Relaxed structures from a DFT study of the coherent interface of Rh(111) with Ru(0001)

They can include metastable forms and reference structures, such as a clean host or a free molecule. Learned potentials proposed many of the starting structures, and made any amorphous part.

A periodic cell (Rh83Ru48), relaxed in r2SCAN with the first 24 atoms held:
131
Lattice="8.0618 4.6545 0 -8.0618 4.6545 0 1.3436 -0.7757 23.9322" pbc="T T T"
Rh -0.009 0.006 1.063
Rh -4.04 2.333 1.063
Rh -1.353 2.333 1.063
Rh 1.334 2.333 1.063
Rh 4.022 2.333 1.063
Rh -5.384 4.66 1.063
Rh -2.696 4.66 1.063
Rh -0.009 4.66 1.063
Rh 2.678 4.66 1.063
Rh 5.365 4.66 1.063
Rh -1.353 6.987 1.063
Rh 1.334 6.987 1.063
Ru -0.009 0.006 22.831
Ru -4.04 2.333 22.831
Ru -1.353 2.333 22.831
Ru 1.334 2.333 22.831
Ru 4.022 2.333 22.831
Ru -5.384 4.66 22.831
Ru -2.696 4.66 22.831
Ru -0.009 4.66 22.831
Ru 2.678 4.66 22.831
Ru 5.365 4.66 22.831
Ru -1.353 6.987 22.831
Ru 1.334 6.987 22.831
Rh -2.699 1.558 3.298
Rh -0.012 1.559 3.3
Rh 2.675 1.559 3.301
Rh -6.73 3.886 3.3
Rh -4.042 3.887 3.297
Rh -1.355 3.886 3.301
Rh 1.331 3.885 3.301
Rh 4.019 3.886 3.301
Rh 6.706 3.886 3.3
Rh -2.699 6.214 3.301
Rh -0.012 6.213 3.301
Rh 2.675 6.213 3.297
Rh -1.351 0.78 5.494
Rh 1.336 0.78 5.496
Rh -5.382 3.108 5.493
Rh -2.696 3.108 5.494
Rh -0.009 3.108 5.495
Rh 2.68 3.108 5.495
Rh 5.366 3.109 5.495
Rh -4.039 5.435 5.495
Rh -1.352 5.435 5.495
Rh 1.335 5.435 5.495
Rh 4.023 5.436 5.494
Rh -0.007 7.762 5.496
Rh -0.003 0.002 7.7
Rh -4.039 2.332 7.692
Rh -1.351 2.331 7.69
Rh 1.336 2.332 7.689
Rh 4.023 2.338 7.699
Rh -5.382 4.66 7.69
Rh -2.696 4.661 7.69
Rh -0.013 4.656 7.699
Rh 2.678 4.66 7.69
Rh 5.368 4.66 7.69
Rh -1.351 6.986 7.689
Rh 1.335 6.985 7.69
Rh -2.698 1.558 9.886
Rh -0.011 1.558 9.887
Rh 2.679 1.553 9.887
Rh -6.719 3.88 9.893
Rh -4.038 3.88 9.886
Rh -1.357 3.88 9.892
Rh 1.339 3.885 9.887
Rh 4.023 3.89 9.892
Rh 6.708 3.885 9.887
Rh -2.695 6.208 9.887
Rh -0.005 6.213 9.887
Rh 2.683 6.212 9.886
Rh -1.356 0.784 12.083
Rh 1.337 0.775 12.076
Rh -5.361 3.096 12.104
Rh -2.709 3.096 12.103
Rh -0.006 3.11 12.076
Rh 2.687 3.105 12.076
Rh 5.366 3.105 12.076
Rh -4.035 5.423 12.083
Rh -1.345 5.43 12.076
Rh 1.348 5.438 12.083
Rh 4.027 5.453 12.103
Rh -0.002 7.764 12.076
Rh -0.008 0.005 14.304
Rh -1.398 2.329 14.304
Rh 1.335 2.333 14.298
Rh 4.022 2.333 14.305
Rh -5.357 4.623 14.303
Rh -2.721 4.621 14.303
Rh -0.008 4.66 14.305
Rh 2.699 4.701 14.303
Rh 5.346 4.702 14.304
Rh -1.352 6.987 14.298
Rh 1.38 6.983 14.303
Ru -6.713 3.876 16.449
Ru -1.359 3.876 16.449
Ru 4.026 3.894 16.449
Ru -2.725 1.574 16.452
Ru 0 1.553 16.46
Ru 2.681 1.559 16.46
Ru -4.036 3.844 16.451
Ru 1.335 3.878 16.459
Ru 6.717 3.878 16.46
Ru -2.691 6.214 16.459
Ru -0.009 6.208 16.46
Ru 2.715 6.228 16.451
Ru -0.006 0.004 18.569
Ru -4.038 2.332 18.57
Ru -1.354 2.33 18.569
Ru 1.336 2.332 18.575
Ru 4.023 2.333 18.569
Ru -5.379 4.658 18.568
Ru -2.698 4.658 18.568
Ru -0.009 4.659 18.569
Ru 2.68 4.663 18.568
Ru 5.367 4.663 18.569
Ru -1.351 6.986 18.575
Ru 1.339 6.984 18.568
Ru -2.693 1.556 20.715
Ru -0.005 1.555 20.716
Ru 2.682 1.556 20.715
Ru -6.723 3.882 20.705
Ru -4.037 3.882 20.715
Ru -1.351 3.882 20.705
Ru 1.337 3.882 20.716
Ru 4.025 3.884 20.705
Ru 6.713 3.882 20.716
Ru -2.693 6.211 20.716
Ru -0.007 6.209 20.715
Ru 2.682 6.21 20.715

A periodic cell (Rh85Ru48), relaxed in r2SCAN with the first 24 atoms held:
133
Lattice="8.0618 4.6545 0 -8.0618 4.6545 0 1.3436 -0.7757 23.9322" pbc="T T T"
Rh -1.354 2.332 1.063
Rh 1.334 2.332 1.063
Rh 4.021 2.332 1.063
Rh -5.384 4.659 1.063
Rh -2.697 4.659 1.063
Rh -0.01 4.659 1.063
Rh 2.677 4.659 1.063
Rh 5.365 4.659 1.063
Rh 8.052 4.659 1.063
Rh -1.354 6.986 1.063
Rh 1.334 6.986 1.063
Rh 4.021 6.986 1.063
Ru -1.354 2.332 22.831
Ru 1.334 2.332 22.831
Ru 4.021 2.332 22.831
Ru -5.384 4.659 22.831
Ru -2.697 4.659 22.831
Ru -0.01 4.659 22.831
Ru 2.677 4.659 22.831
Ru 5.365 4.659 22.831
Ru 8.052 4.659 22.831
Ru -1.354 6.986 22.831
Ru 1.334 6.986 22.831
Ru 4.021 6.986 22.831
Rh -2.693 1.561 3.269
Rh -0.009 1.566 3.265
Rh 2.68 1.563 3.27
Rh -6.726 3.888 3.268
Rh -4.038 3.887 3.269
Rh -1.347 3.889 3.272
Rh 1.341 3.892 3.268
Rh 4.025 3.886 3.268
Rh 6.713 3.886 3.271
Rh -2.689 6.21 3.265
Rh -0.001 6.216 3.268
Rh 2.68 6.214 3.275
Rh -1.341 0.783 5.434
Rh 1.33 0.795 5.427
Rh -5.375 3.115 5.432
Rh -2.684 3.114 5.438
Rh 0.004 3.118 5.446
Rh 2.685 3.12 5.448
Rh 5.376 3.096 5.428
Rh -4.032 5.444 5.434
Rh -1.337 5.441 5.446
Rh 4.033 5.438 5.432
Rh 0.005 7.762 5.449
Rh 1.344 5.44 5.457
Rh -0.001 0.013 7.626
Rh -4.026 2.34 7.61
Rh 4.034 2.334 7.626
Rh -1.319 2.35 7.597
Rh 1.353 2.35 7.623
Rh 5.371 4.617 7.564
Rh -5.416 4.684 7.563
Rh -2.664 4.679 7.597
Rh 0.015 4.673 7.637
Rh 2.702 4.672 7.639
Rh -1.328 6.993 7.624
Rh 1.358 7 7.639
Rh -4.082 4.06 9.613
Rh 5.497 6.087 9.611
Rh 0.026 1.565 9.806
Rh 2.685 1.582 9.824
Rh -6.703 3.898 9.837
Rh 1.385 3.907 9.809
Rh 4.045 3.899 9.838
Rh 6.735 3.878 9.825
Rh -2.673 6.237 9.807
Rh 0.037 6.243 9.81
Rh 2.697 6.221 9.834
Rh -1.343 3.889 9.86
Rh -3.434 2.679 11.43
Rh 0.269 3.031 11.926
Rh -1.277 5.708 11.926
Rh 1.351 0.772 12.057
Rh -1.381 0.852 12.06
Rh 2.751 3.015 12.063
Rh 5.369 3.121 12.057
Rh -3.989 5.368 12.06
Rh 1.332 5.43 12.056
Rh -0.051 7.866 12.065
Rh 3.952 5.198 12.184
Rh 2.44 7.814 12.181
Rh -1.891 3.569 12.683
Rh 1.318 2.321 14.315
Rh 4.003 2.342 14.334
Rh -5.41 4.65 14.339
Rh 2.644 4.638 14.338
Rh 5.343 4.643 14.341
Rh 8.051 4.639 14.334
Rh -0.01 4.662 14.326
Rh -1.371 6.98 14.316
Rh 1.299 6.97 14.338
Rh 4.019 6.986 14.313
Rh -1.323 2.174 14.524
Rh -2.818 4.765 14.521
Ru 0.032 1.527 16.546
Ru 2.668 1.555 16.503
Ru -4.074 3.873 16.518
Ru -1.358 3.879 16.517
Ru 1.314 3.869 16.485
Ru 4.005 3.877 16.492
Ru 6.706 3.871 16.503
Ru -0.029 6.196 16.486
Ru 2.672 6.205 16.485
Ru 5.342 6.182 16.52
Ru -2.699 6.257 16.546
Ru 1.323 8.524 16.492
Ru -1.359 2.326 18.615
Ru 1.337 2.335 18.624
Ru 4.011 2.333 18.611
Ru 8.049 4.648 18.612
Ru -5.395 4.655 18.609
Ru -2.704 4.656 18.614
Ru -0.015 4.655 18.604
Ru 2.667 4.657 18.598
Ru 5.357 4.651 18.609
Ru -1.348 6.987 18.624
Ru 1.328 6.977 18.598
Ru 4.012 6.98 18.609
Ru -0.009 1.552 20.734
Ru 2.678 1.553 20.737
Ru -4.042 3.879 20.734
Ru -1.354 3.881 20.735
Ru 1.334 3.884 20.736
Ru 4.018 3.883 20.731
Ru 6.707 3.882 20.737
Ru -2.699 6.209 20.734
Ru -0.006 6.206 20.736
Ru 2.676 6.207 20.729
Ru 5.363 6.208 20.734
Ru 1.334 8.531 20.731

A slab (Rh84Ru48), relaxed in r2SCAN with the first 24 atoms held:
132
Lattice="8.0618 4.6545 0 -8.0618 4.6545 0 0 0 34.768" pbc="T T F"
Ru -0.002 0.003 12.871
Ru -4.033 2.33 12.871
Ru -1.346 2.33 12.871
Ru 1.341 2.33 12.871
Ru 4.029 2.33 12.871
Ru -5.377 4.657 12.871
Ru -2.689 4.657 12.871
Ru -0.002 4.657 12.871
Ru 2.685 4.657 12.871
Ru 5.372 4.657 12.871
Ru -1.346 6.984 12.871
Ru 1.341 6.984 12.871
Rh -2.689 1.554 15.035
Rh -0.002 1.554 15.035
Rh 2.685 1.554 15.035
Rh -6.72 3.881 15.035
Rh -4.033 3.881 15.035
Rh -1.346 3.881 15.035
Rh 1.341 3.881 15.035
Rh 4.029 3.881 15.035
Rh 6.716 3.881 15.035
Rh -2.689 6.209 15.035
Rh -0.002 6.209 15.035
Rh 2.685 6.209 15.035
Ru -2.689 1.554 6.54
Ru -0.002 1.554 6.54
Ru 2.685 1.554 6.54
Ru -6.72 3.881 6.54
Ru -4.033 3.881 6.54
Ru -1.346 3.881 6.54
Ru 1.341 3.881 6.54
Ru 4.029 3.881 6.54
Ru 6.716 3.881 6.54
Ru -2.689 6.209 6.54
Ru -0.002 6.209 6.54
Ru 2.685 6.209 6.54
Ru -0.002 0.003 8.605
Ru -4.033 2.33 8.605
Ru -1.346 2.33 8.605
Ru 1.341 2.33 8.605
Ru 4.029 2.33 8.605
Ru -5.377 4.657 8.605
Ru -2.689 4.657 8.605
Ru -0.002 4.657 8.605
Ru 2.685 4.657 8.605
Ru 5.372 4.657 8.605
Ru -1.346 6.984 8.605
Ru 1.341 6.984 8.605
Ru -2.689 1.554 10.748
Ru -0.002 1.554 10.748
Ru 2.685 1.554 10.748
Ru -6.72 3.881 10.748
Ru -4.033 3.881 10.748
Ru -1.346 3.881 10.748
Ru 1.341 3.881 10.748
Ru 4.029 3.881 10.748
Ru 6.716 3.881 10.748
Ru -2.689 6.209 10.748
Ru -0.002 6.209 10.748
Ru 2.685 6.209 10.748
Rh -1.346 0.778 17.261
Rh 1.341 0.778 17.261
Rh -5.377 3.106 17.261
Rh -2.689 3.106 17.261
Rh -0.002 3.106 17.261
Rh 2.685 3.106 17.261
Rh 5.372 3.106 17.261
Rh -4.033 5.433 17.261
Rh -1.346 5.433 17.261
Rh 1.341 5.433 17.261
Rh 4.029 5.433 17.261
Rh -0.002 7.76 17.261
Rh -0.002 0.003 19.451
Rh -4.033 2.33 19.451
Rh -1.346 2.33 19.451
Rh 1.341 2.33 19.451
Rh 4.029 2.33 19.451
Rh -5.377 4.657 19.451
Rh -2.689 4.657 19.451
Rh -0.002 4.657 19.451
Rh 2.685 4.657 19.451
Rh 5.372 4.657 19.451
Rh -1.346 6.984 19.451
Rh 1.341 6.984 19.451
Rh -2.689 1.554 21.646
Rh -0.002 1.554 21.646
Rh 2.685 1.554 21.646
Rh -6.72 3.881 21.646
Rh -4.033 3.881 21.646
Rh -1.346 3.881 21.646
Rh 1.341 3.881 21.646
Rh 4.029 3.881 21.646
Rh 6.716 3.881 21.646
Rh -2.689 6.209 21.646
Rh -0.002 6.209 21.646
Rh 2.685 6.209 21.646
Rh -1.346 0.778 23.848
Rh 1.341 0.778 23.848
Rh -5.377 3.106 23.848
Rh -2.689 3.106 23.848
Rh -0.002 3.106 23.848
Rh 2.685 3.106 23.848
Rh 5.372 3.106 23.848
Rh -4.033 5.433 23.848
Rh -1.346 5.433 23.848
Rh 1.341 5.433 23.848
Rh 4.029 5.433 23.848
Rh -0.002 7.76 23.848
Rh -0.002 0.003 26.026
Rh -4.033 2.33 26.026
Rh -1.346 2.33 26.026
Rh 1.341 2.33 26.026
Rh 4.029 2.33 26.026
Rh -5.377 4.657 26.026
Rh -2.689 4.657 26.026
Rh -0.002 4.657 26.026
Rh 2.685 4.657 26.026
Rh 5.372 4.657 26.026
Rh -1.346 6.984 26.026
Rh 1.341 6.984 26.026
Rh -2.689 1.554 28.178
Rh -0.002 1.554 28.178
Rh 2.685 1.554 28.178
Rh -6.72 3.881 28.178
Rh -4.033 3.881 28.178
Rh -1.346 3.881 28.178
Rh 1.341 3.881 28.178
Rh 4.029 3.881 28.178
Rh 6.716 3.881 28.178
Rh -2.689 6.209 28.178
Rh -0.002 6.209 28.178
Rh 2.685 6.209 28.178

A slab (Rh84Ru48), relaxed in r2SCAN with the first 24 atoms held:
132
Lattice="8.0618 4.6545 0 -8.0618 4.6545 0 0 0 34.7003" pbc="T T F"
Ru -1.353 2.331 15.035
Ru 1.334 2.331 15.035
Ru 4.021 2.331 15.035
Ru -5.384 4.658 15.035
Ru -2.697 4.658 15.035
Ru -0.01 4.658 15.035
Ru 2.677 4.658 15.035
Ru 5.365 4.658 15.035
Ru 8.052 4.658 15.035
Ru -1.353 6.986 15.035
Ru 1.334 6.986 15.035
Ru 4.021 6.986 15.035
Rh -0.01 1.555 17.199
Rh 2.677 1.555 17.199
Rh -4.041 3.883 17.199
Rh -1.353 3.883 17.199
Rh 1.334 3.883 17.199
Rh 4.021 3.883 17.199
Rh 6.708 3.883 17.199
Rh -2.697 6.21 17.199
Rh -0.01 6.21 17.199
Rh 2.677 6.21 17.199
Rh 5.365 6.21 17.199
Rh 1.334 8.537 17.199
Rh -1.353 2.331 6.532
Rh 1.334 2.331 6.532
Rh 4.021 2.331 6.532
Rh -5.384 4.658 6.532
Rh -2.697 4.658 6.532
Rh -0.01 4.658 6.532
Rh 2.677 4.658 6.532
Rh 5.365 4.658 6.532
Rh 8.052 4.658 6.532
Rh -1.353 6.986 6.532
Rh 1.334 6.986 6.532
Rh 4.021 6.986 6.532
Ru -0.01 1.555 8.657
Ru 2.677 1.555 8.657
Ru -4.041 3.883 8.657
Ru -1.353 3.883 8.657
Ru 1.334 3.883 8.657
Ru 4.021 3.883 8.657
Ru 6.708 3.883 8.657
Ru -2.697 6.21 8.657
Ru -0.01 6.21 8.657
Ru 2.677 6.21 8.657
Ru 5.365 6.21 8.657
Ru 1.334 8.537 8.657
Ru -1.353 2.331 10.771
Ru 1.334 2.331 10.771
Ru 4.021 2.331 10.771
Ru -5.384 4.658 10.771
Ru -2.697 4.658 10.771
Ru -0.01 4.658 10.771
Ru 2.677 4.658 10.771
Ru 5.365 4.658 10.771
Ru 8.052 4.658 10.771
Ru -1.353 6.986 10.771
Ru 1.334 6.986 10.771
Ru 4.021 6.986 10.771
Ru -0.01 1.555 12.912
Ru 2.677 1.555 12.912
Ru -4.041 3.883 12.912
Ru -1.353 3.883 12.912
Ru 1.334 3.883 12.912
Ru 4.021 3.883 12.912
Ru 6.708 3.883 12.912
Ru -2.697 6.21 12.912
Ru -0.01 6.21 12.912
Ru 2.677 6.21 12.912
Ru 5.365 6.21 12.912
Ru 1.334 8.537 12.912
Rh 1.334 0.78 19.432
Rh -2.697 3.107 19.432
Rh -0.01 3.107 19.432
Rh 2.677 3.107 19.432
Rh 5.365 3.107 19.432
Rh -4.041 5.434 19.432
Rh -1.353 5.434 19.432
Rh 1.334 5.434 19.432
Rh 4.021 5.434 19.432
Rh 6.708 5.434 19.432
Rh -0.01 7.761 19.432
Rh 2.677 7.761 19.432
Rh -1.353 2.331 21.623
Rh 1.334 2.331 21.623
Rh 4.021 2.331 21.623
Rh -5.384 4.658 21.623
Rh -2.697 4.658 21.623
Rh -0.01 4.658 21.623
Rh 2.677 4.658 21.623
Rh 5.365 4.658 21.623
Rh 8.052 4.658 21.623
Rh -1.353 6.986 21.623
Rh 1.334 6.986 21.623
Rh 4.021 6.986 21.623
Rh -0.01 1.555 23.826
Rh 2.677 1.555 23.826
Rh -4.041 3.883 23.826
Rh -1.353 3.883 23.826
Rh 1.334 3.883 23.826
Rh 4.021 3.883 23.826
Rh 6.708 3.883 23.826
Rh -2.697 6.21 23.826
Rh -0.01 6.21 23.826
Rh 2.677 6.21 23.826
Rh 5.365 6.21 23.826
Rh 1.334 8.537 23.826
Rh 1.334 0.78 26.003
Rh -2.697 3.107 26.003
Rh -0.01 3.107 26.003
Rh 2.677 3.107 26.003
Rh 5.365 3.107 26.003
Rh -4.041 5.434 26.003
Rh -1.353 5.434 26.003
Rh 1.334 5.434 26.003
Rh 4.021 5.434 26.003
Rh 6.708 5.434 26.003
Rh -0.01 7.761 26.003
Rh 2.677 7.761 26.003
Rh -1.353 2.331 28.155
Rh 1.334 2.331 28.155
Rh 4.021 2.331 28.155
Rh -5.384 4.658 28.155
Rh -2.697 4.658 28.155
Rh -0.01 4.658 28.155
Rh 2.677 4.658 28.155
Rh 5.365 4.658 28.155
Rh 8.052 4.658 28.155
Rh -1.353 6.986 28.155
Rh 1.334 6.986 28.155
Rh 4.021 6.986 28.155
